Relaxed point defects in GaAlSb2 (I-42d)

Each is one defect in a periodic cell, named by the atoms that it adds and removes. Nearby atoms may have rearranged, and its site needn't be the most stable one. Unless it was free, the lattice is the bulk crystal's, which may come from another functional.

Sb in place of one Al atom (Al31Ga32Sb65, charge +2), relaxed in r2SCAN+rVV10:
128
Lattice="0 -12.2822 -12.2277 -12.2822 0 -12.2277 12.2822 0 -12.2277" pbc="T T T"
Sb -1.647 -10.614 -32.195
Sb -4.623 -10.744 -29.039
Sb -1.552 -7.652 -29.035
Sb 1.654 -10.656 -28.936
Ga -3.115 -12.22 -27.465
Al -0.056 -9.178 -27.468
Sb -7.684 -10.769 -25.988
Sb 4.612 -10.753 -25.976
Sb -4.605 -7.659 -25.982
Sb 1.551 -7.663 -25.986
Sb -1.532 -4.621 -25.985
Sb -1.538 -10.763 -25.949
Ga -6.141 -12.27 -24.457
Ga -0.01 -6.15 -24.461
Al -3.083 -9.199 -24.436
Al 3.066 -9.218 -24.442
Sb -10.766 -10.755 -22.953
Sb -1.513 -1.532 -22.952
Sb -4.619 -10.753 -22.923
Sb 1.521 -10.748 -22.914
Sb 7.655 -10.741 -22.933
Sb -7.659 -7.676 -22.927
Sb -1.515 -7.678 -22.92
Sb 4.622 -7.676 -22.93
Sb -4.622 -4.61 -22.927
Sb 1.536 -4.626 -22.943
Al -3.067 -12.28 -21.391
Al -9.169 -12.234 -21.437
Ga -6.128 -9.201 -21.408
Ga -0.006 -9.219 -21.391
Ga 6.126 -9.222 -21.4
Al -3.079 -6.15 -21.403
Al 3.068 -6.156 -21.392
Ga -0.047 -3.121 -21.449
Sb 1.655 -1.678 -19.973
Sb -7.649 -10.734 -19.872
Sb -1.531 -10.738 -19.867
Sb 4.599 -10.733 -19.869
Sb -10.749 -7.674 -19.867
Sb -4.602 -7.696 -19.865
Sb 1.536 -7.703 -19.871
Sb 7.664 -7.687 -19.889
Sb -7.677 -4.59 -19.865
Sb -1.529 -4.614 -19.868
Sb 4.624 -4.602 -19.889
Sb -4.63 -1.554 -19.871
Ga -9.164 -9.173 -18.39
Ga -3.114 -3.116 -18.391
Sb 0.007 -0.005 -18.358
Ga -3.063 -9.219 -18.347
Ga 3.064 -9.221 -18.337
Ga 9.16 -9.161 -18.279
Al 0.005 -6.163 -18.339
Al -6.139 -6.143 -18.346
Al 6.143 -6.145 -18.322
Ga 3.128 -3.126 -18.279
Sb -4.581 -10.745 -16.814
Sb 1.546 -10.749 -16.815
Sb -7.683 -7.672 -16.8
Sb -1.548 -7.687 -16.815
Sb 4.586 -7.685 -16.817
Sb -10.731 -4.6 -16.815
Sb -4.594 -4.616 -16.799
Sb 1.554 -4.632 -16.809
Sb 7.697 -4.602 -16.816
Sb -7.699 -1.542 -16.814
Sb 4.624 -1.541 -16.81
Sb -1.651 -1.628 -16.71
Ga 3.067 -12.279 -15.296
Al -6.129 -9.217 -15.284
Al 0.005 -9.214 -15.285
Al 6.128 -9.2 -15.266
Ga -3.063 -6.158 -15.287
Ga 3.083 -6.156 -15.272
Ga -9.214 -6.131 -15.29
Ga 9.2 -6.128 -15.272
Al -6.148 -3.07 -15.286
Al 6.156 -3.085 -15.265
Al 12.281 -3.073 -15.285
Al 0.058 -3.107 -15.241
Ga 3.118 -0.064 -15.237
Sb -1.54 -10.762 -13.769
Sb -4.603 -7.663 -13.754
Sb 1.536 -7.665 -13.757
Sb -7.674 -4.626 -13.756
Sb -1.546 -4.624 -13.756
Sb 4.605 -4.626 -13.753
Sb -10.739 -1.524 -13.769
Sb -4.609 -1.533 -13.75
Sb 7.688 -1.518 -13.76
Sb 1.539 -1.522 -13.722
Al -3.066 -9.218 -12.233
Al 3.08 -9.204 -12.232
Ga -6.139 -6.144 -12.229
Ga 0.014 -6.138 -12.231
Ga 6.141 -6.142 -12.227
Al -9.212 -3.069 -12.235
Al -3.064 -3.069 -12.215
Al 3.083 -3.085 -12.208
Al 9.204 -3.082 -12.231
Ga 0.001 -0.002 -12.196
Ga 6.145 -0.015 -12.229
Sb -1.532 -7.663 -10.712
Sb -4.618 -4.612 -10.703
Sb 1.517 -4.608 -10.692
Sb -7.649 -1.549 -10.707
Sb -1.52 -1.538 -10.688
Sb 4.622 -1.532 -10.695
Ga 0.052 -9.168 -9.218
Al -3.064 -6.132 -9.164
Al 3.082 -6.135 -9.174
Ga -6.121 -3.067 -9.172
Ga 0.006 -3.068 -9.163
Ga 6.13 -3.085 -9.181
Al 9.175 -0.053 -9.206
Al 3.069 -0.006 -9.164
Sb -1.533 -4.585 -7.642
Sb -4.596 -1.554 -7.641
Sb 1.533 -1.549 -7.64
Al -0.001 -6.124 -6.11
Ga -3.062 -3.068 -6.109
Ga 3.065 -3.069 -6.121
Al -6.117 0.001 -6.112
Al 0.001 -0.003 -6.111
Al 6.119 -0.005 -6.113
Sb -1.544 -1.539 -4.587
Ga -3.064 -0.007 -3.068
Ga 0.002 -0.002 -0.037

Sb in place of one Ga atom (Al32Ga31Sb65, charge +2), relaxed in r2SCAN+rVV10:
128
Lattice="0 -12.2822 -12.2277 -12.2822 0 -12.2277 12.2822 0 -12.2277" pbc="T T T"
Sb -1.539 -10.726 -32.062
Ga 3.068 -9.218 -30.554
Sb -4.589 -10.748 -29.032
Sb 1.551 -10.745 -29.03
Sb -1.55 -7.677 -29.034
Ga -3.064 -12.278 -27.505
Al -0.005 -9.214 -27.504
Al 6.131 -9.216 -27.505
Ga 3.069 -6.159 -27.513
Sb -7.656 -10.765 -25.977
Sb -1.534 -10.764 -25.979
Sb 4.595 -10.761 -25.985
Sb -4.603 -7.66 -25.98
Sb 1.54 -7.669 -25.986
Sb -1.535 -4.641 -25.981
Al -3.068 -9.212 -24.456
Ga -0.001 -6.166 -24.459
Al 3.068 -9.215 -24.447
Al 9.162 -9.166 -24.397
Ga 6.142 -6.142 -24.442
Al 3.122 -3.119 -24.398
Sb 1.52 -10.752 -22.93
Sb -4.613 -10.745 -22.926
Sb 7.63 -10.747 -22.926
Sb -7.654 -7.67 -22.916
Sb -1.521 -7.681 -22.926
Sb 4.619 -7.677 -22.928
Sb -4.628 -4.611 -22.915
Sb 1.52 -4.633 -22.93
Sb -10.665 -10.643 -22.802
Sb -1.614 -1.634 -22.803
Al 3.069 -12.279 -21.398
Ga -6.128 -9.212 -21.402
Ga 0.003 -9.217 -21.409
Ga 6.131 -9.197 -21.384
Al 3.08 -6.151 -21.384
Al -3.067 -6.148 -21.4
Al 9.202 -6.133 -21.385
Ga 6.15 -3.085 -21.386
Al 9.165 -12.221 -21.346
Ga 12.222 -9.158 -21.341
Ga 0.062 -3.122 -21.342
Al 3.118 -0.059 -21.346
Sb -7.669 -10.716 -19.865
Sb -1.533 -10.732 -19.882
Sb 4.604 -10.731 -19.873
Sb -10.734 -7.683 -19.857
Sb -4.607 -7.689 -19.871
Sb 1.53 -7.698 -19.876
Sb 7.673 -7.689 -19.866
Sb -7.673 -4.594 -19.87
Sb -1.546 -4.599 -19.858
Sb 4.608 -4.594 -19.867
Sb -4.611 -1.566 -19.866
Sb 1.54 -1.555 -19.834
Ga -3.066 -9.214 -18.361
Ga 3.084 -9.196 -18.353
Ga 9.198 -3.087 -18.355
Al 6.147 -12.267 -18.343
Ga 9.195 -9.195 -18.323
Al -6.14 -6.142 -18.339
Al 0.015 -6.143 -18.337
Al 6.14 -6.141 -18.335
Al 12.268 -6.139 -18.337
Ga -3.066 -3.066 -18.329
Ga 3.087 -3.087 -18.323
Al -0.001 0 -18.313
Al 6.136 -0.015 -18.343
Sb -4.607 -10.728 -16.834
Sb 1.55 -10.745 -16.842
Sb -7.688 -7.68 -16.816
Sb -1.566 -7.668 -16.825
Sb 4.593 -7.678 -16.812
Sb -10.714 -4.615 -16.824
Sb -4.591 -4.604 -16.817
Sb 1.549 -4.605 -16.806
Sb 7.688 -4.604 -16.812
Sb -7.675 -1.553 -16.833
Sb -1.551 -1.538 -16.802
Sb 4.589 -1.534 -16.805
Ga 3.128 -12.227 -15.344
Al 0.049 -9.166 -15.329
Al 6.15 -9.202 -15.285
Ga -3.066 -6.125 -15.285
Ga 3.082 -6.135 -15.293
Ga 9.199 -6.147 -15.293
Al -6.129 -3.067 -15.28
Al 0.005 -3.068 -15.276
Al 6.132 -3.08 -15.285
Al 12.233 -3.118 -15.33
Ga 9.153 -0.054 -15.347
Ga 3.064 -0.005 -15.278
Sb -1.662 -10.651 -13.875
Sb -10.619 -1.634 -13.877
Sb -4.61 -7.65 -13.773
Sb 1.535 -7.641 -13.754
Sb -7.668 -4.634 -13.774
Sb -1.539 -4.614 -13.757
Sb 4.603 -4.622 -13.752
Sb -4.595 -1.523 -13.759
Sb 1.535 -1.52 -13.751
Sb 7.657 -1.518 -13.751
Al 3.111 -9.17 -12.267
Al 9.173 -3.11 -12.266
Ga 0.002 -6.117 -12.23
Ga 6.141 -6.141 -12.233
Al -3.069 -3.068 -12.22
Al 3.068 -3.07 -12.228
Ga -6.113 -0.001 -12.228
Ga 0 -0.001 -12.228
Ga 6.113 0 -12.228
Sb -1.52 -7.65 -10.702
Sb -4.619 -4.606 -10.701
Sb 1.522 -4.602 -10.698
Sb -7.632 -1.535 -10.699
Sb -1.52 -1.531 -10.703
Sb 4.612 -1.537 -10.697
Al 3.069 -6.133 -9.171
Ga -0.004 -3.067 -9.182
Ga 6.127 -3.07 -9.174
Al -3.069 -0.004 -9.171
Sb 1.535 -1.555 -7.654
Sb -1.53 -4.587 -7.649
Sb -4.605 -1.551 -7.646
Ga 3.068 -3.069 -6.131
Al 0.001 -0.002 -6.137
Sb -1.55 -1.539 -4.615
Sb 0.004 0 -0.015

One interstitial Al atom (Al33Ga32Sb64, charge +3), relaxed in r2SCAN+rVV10:
129
Lattice="0 -12.2822 -12.2277 -12.2822 0 -12.2277 12.2822 0 -12.2277" pbc="T T T"
Sb -1.522 -10.74 -32.103
Ga 3.071 -9.217 -30.566
Sb -1.52 -7.714 -29.063
Sb -4.552 -10.769 -29.046
Sb 1.557 -10.76 -29.048
Al 0.013 -9.235 -27.516
Sb -7.68 -10.779 -25.959
Sb -1.514 -10.784 -25.996
Sb 4.608 -10.767 -25.991
Sb -4.633 -7.692 -26.012
Sb 1.561 -7.691 -26.01
Sb -1.504 -4.586 -26.026
Ga 6.152 -12.258 -24.451
Ga 0.105 -6.144 -24.459
Al -3.072 -9.303 -24.444
Al 3.1 -9.21 -24.444
Al 9.214 -9.21 -24.449
Al -3.047 -6.152 -24.437
Sb 1.544 -10.78 -22.961
Sb -10.762 -10.758 -22.924
Sb -4.643 -10.769 -22.906
Sb 7.665 -10.743 -22.924
Sb -7.683 -7.708 -22.896
Sb -1.476 -7.725 -22.877
Sb 4.637 -7.679 -22.925
Sb -4.66 -4.586 -22.895
Sb 1.536 -4.59 -22.897
Sb -1.502 -1.528 -22.91
Al 9.212 -12.269 -21.401
Ga -6.15 -9.231 -21.379
Ga 6.148 -9.215 -21.396
Al 3.095 -6.153 -21.398
Al 9.214 -6.15 -21.402
Ga 0.005 -3.062 -21.382
Ga 6.144 -3.082 -21.404
Al 3.071 -0.008 -21.398
Ga 0.141 -9.361 -21.261
Al -3.072 -6.15 -21.309
Sb -7.683 -10.742 -19.865
Sb 4.62 -10.733 -19.869
Sb -10.746 -7.709 -19.871
Sb 7.681 -7.696 -19.874
Sb -1.518 -4.581 -19.854
Sb 4.607 -4.589 -19.871
Sb 1.541 -1.555 -19.865
Sb -1.562 -10.756 -19.842
Sb -4.624 -7.717 -19.849
Sb 1.558 -7.674 -19.843
Sb -7.687 -4.624 -19.847
Sb -4.57 -1.54 -19.84
Ga 9.212 -9.22 -18.368
Al 6.141 -6.154 -18.359
Ga -3.069 -9.209 -18.309
Ga 3.083 -9.24 -18.328
Al -0.009 -6.153 -18.314
Al -6.129 -6.145 -18.308
Ga -3.068 -3.091 -18.308
Ga 3.068 -3.083 -18.342
Al -6.151 -0.001 -18.326
Al -0.001 -0.009 -18.338
Al 6.142 -0.005 -18.34
Sb -4.599 -10.752 -16.812
Sb 1.551 -10.75 -16.803
Sb -7.688 -7.693 -16.811
Sb -1.551 -7.683 -16.795
Sb 4.589 -7.665 -16.813
Sb -10.714 -4.638 -16.825
Sb -4.585 -4.615 -16.792
Sb 1.549 -4.608 -16.812
Sb 7.661 -4.575 -16.839
Sb -7.683 -1.545 -16.804
Sb -1.538 -1.548 -16.809
Sb 4.58 -1.535 -16.823
Al 6.063 -9.32 -15.373
Ga 9.212 -6.141 -15.405
Ga -3.065 -12.265 -15.279
Al -6.132 -9.211 -15.274
Al 0.002 -9.219 -15.274
Ga 3.048 -6.157 -15.28
Ga -9.18 -6.139 -15.28
Ga -3.065 -6.147 -15.267
Al -6.137 -3.077 -15.273
Al 0 -3.086 -15.272
Al 6.127 -3.055 -15.29
Ga -9.203 -0.002 -15.292
Ga -3.065 -0.034 -15.272
Ga 3.072 -0.003 -15.282
Sb -1.538 -10.763 -13.75
Sb -4.6 -7.665 -13.75
Sb 4.579 -4.599 -13.782
Sb 1.539 -1.524 -13.764
Sb 7.657 -1.506 -13.774
Sb 1.53 -7.665 -13.749
Sb -7.665 -4.63 -13.747
Sb -1.533 -4.629 -13.748
Sb -10.729 -1.512 -13.736
Sb -4.599 -1.535 -13.749
Ga -0.002 -12.273 -12.232
Al 3.052 -9.219 -12.228
Ga 6.024 -6.152 -12.231
Ga -6.127 -6.147 -12.224
Ga -0.007 -6.15 -12.224
Al -9.194 -3.079 -12.228
Al -3.07 -3.087 -12.219
Al 3.043 -3.082 -12.215
Al 9.21 -2.99 -12.226
Ga -6.137 -0.029 -12.229
Ga -0.009 -0.038 -12.224
Sb -1.517 -7.683 -10.697
Sb -4.619 -4.615 -10.695
Sb 1.51 -4.617 -10.697
Sb -1.522 -1.551 -10.695
Sb -7.66 -1.543 -10.694
Sb 4.608 -1.522 -10.731
Ga 0.001 -9.217 -9.179
Al 3.048 -6.143 -9.168
Ga 0.001 -3.079 -9.171
Al -3.069 -0.024 -9.172
Al 3.077 -0.007 -9.137
Ga 6.018 -2.94 -9.034
Sb -1.533 -4.599 -7.653
Sb -4.616 -1.555 -7.647
Sb 1.529 -1.562 -7.643
Al 0.001 -6.143 -6.135
Ga -3.064 -3.076 -6.145
Ga 3.07 -3.053 -6.108
Al 0.018 -0.012 -6.099
Sb -1.576 -1.535 -4.593
Al 0.105 -2.977 -3.154

Ga in place of one Sb atom (Al32Ga33Sb63, charge -2), relaxed in r2SCAN+rVV10:
128
Lattice="0 -12.2822 -12.2277 -12.2822 0 -12.2277 12.2822 0 -12.2277" pbc="T T T"
Sb -1.508 -10.705 -32.141
Ga -3.054 -9.244 -30.59
Sb 1.544 -10.743 -29.064
Sb -1.553 -7.681 -29.053
Sb -4.595 -10.742 -29.041
Ga 3.061 -12.277 -27.528
Al -6.155 -9.23 -27.5
Al -0.002 -9.217 -27.52
Ga -3.067 -6.146 -27.513
Sb -1.545 -10.762 -25.986
Sb 4.602 -10.765 -25.987
Sb -7.708 -10.732 -25.966
Sb -4.612 -7.662 -25.986
Sb 1.532 -7.662 -25.989
Sb -1.543 -4.616 -25.984
Ga 6.149 -12.279 -24.454
Al 3.069 -9.21 -24.455
Ga 0.001 -6.134 -24.455
Al -3.085 -9.217 -24.448
Ga -6.148 -6.147 -24.438
Al -3.062 -3.056 -24.434
Ga -12.134 -12.133 -24.294
Al -9.318 -9.313 -24.335
Sb -7.681 -7.686 -22.953
Sb -1.503 -1.507 -22.96
Sb -4.642 -10.75 -22.927
Sb 7.68 -10.751 -22.929
Ga -10.707 -10.747 -22.937
Sb 1.518 -10.75 -22.928
Sb -1.527 -7.674 -22.929
Sb 4.619 -7.675 -22.925
Sb -4.62 -4.603 -22.927
Sb 1.514 -4.593 -22.924
Ga -12.12 -9.371 -21.554
Al -9.337 -12.166 -21.501
Ga -6.18 -9.213 -21.395
Ga -0.009 -9.213 -21.398
Ga 6.152 -9.217 -21.405
Al -9.214 -6.169 -21.386
Al -3.078 -6.14 -21.389
Al 3.064 -6.134 -21.397
Ga -6.143 -3.074 -21.389
Ga -0.019 -3.039 -21.401
Al -3.045 -0.012 -21.389
Sb -7.7 -10.762 -19.887
Sb -1.541 -10.735 -19.867
Sb 4.606 -10.731 -19.87
Sb -10.785 -7.716 -19.903
Sb -4.619 -7.697 -19.875
Sb 1.529 -7.693 -19.868
Sb 7.682 -7.695 -19.87
Sb -7.683 -4.595 -19.871
Sb -1.535 -4.591 -19.871
Sb 4.605 -4.584 -19.871
Sb -4.611 -1.547 -19.867
Sb 1.548 -1.53 -19.895
Ga -9.216 -9.2 -18.38
Al -12.264 -6.155 -18.352
Ga 3.042 -3.059 -18.359
Al -0.016 0 -18.373
Al -6.153 -12.268 -18.346
Al -0.003 -12.281 -18.326
Ga -3.079 -9.204 -18.339
Ga 3.062 -9.219 -18.331
Al -6.145 -6.143 -18.336
Al -0.009 -6.141 -18.333
Al 6.136 -6.146 -18.345
Ga -9.21 -3.073 -18.337
Ga -3.075 -3.073 -18.339
Al -6.145 -0.003 -18.331
Sb -4.592 -10.749 -16.813
Sb 1.546 -10.749 -16.794
Sb -7.697 -7.685 -16.817
Sb -1.547 -7.685 -16.804
Sb 4.588 -7.677 -16.809
Sb -10.741 -4.604 -16.812
Sb -4.597 -4.605 -16.808
Sb 1.549 -4.606 -16.813
Sb 7.689 -4.606 -16.815
Sb -7.701 -1.532 -16.804
Sb -1.55 -1.534 -16.816
Sb 4.586 -1.54 -16.821
Ga -3.056 -12.253 -15.266
Al -6.14 -9.208 -15.283
Ga 3.045 -6.155 -15.272
Ga -9.207 -6.139 -15.291
Ga -3.072 -6.141 -15.282
Al -12.268 -3.059 -15.268
Al -6.148 -3.071 -15.277
Al -0.007 -3.075 -15.283
Al 6.136 -3.068 -15.28
Ga -3.082 -0.009 -15.287
Al -0.011 -9.217 -15.244
Ga -9.22 -0.012 -15.247
Sb 4.603 -4.628 -13.758
Sb 1.536 -1.521 -13.759
Sb 7.682 -1.52 -13.761
Sb -1.505 -10.801 -13.718
Sb -4.601 -7.668 -13.75
Sb 1.562 -7.688 -13.733
Sb -7.688 -4.615 -13.747
Sb -1.533 -4.627 -13.749
Sb -10.794 -1.491 -13.726
Sb -4.617 -1.518 -13.746
Al -3.036 -9.207 -12.229
Ga -0.012 -6.181 -12.227
Ga -6.141 -6.139 -12.233
Al -3.078 -3.077 -12.227
Al 3.066 -3.079 -12.222
Al -9.224 -3.038 -12.232
Ga -6.184 -0.002 -12.231
Ga -0.007 -0.004 -12.231
Sb -1.489 -7.713 -10.662
Sb -4.621 -4.614 -10.693
Sb 1.52 -4.626 -10.705
Sb -7.702 -1.505 -10.67
Sb -1.526 -1.538 -10.697
Sb 4.62 -1.535 -10.699
Al -3.055 -6.162 -9.192
Ga -6.161 -3.058 -9.202
Ga 0.004 -3.084 -9.178
Al -3.086 0.001 -9.169
Al 3.069 -0.003 -9.164
Sb -1.537 -4.6 -7.645
Sb -4.621 -1.555 -7.644
Sb 1.528 -1.552 -7.64
Ga -3.068 -3.067 -6.119
Sb -1.557 -1.536 -4.575
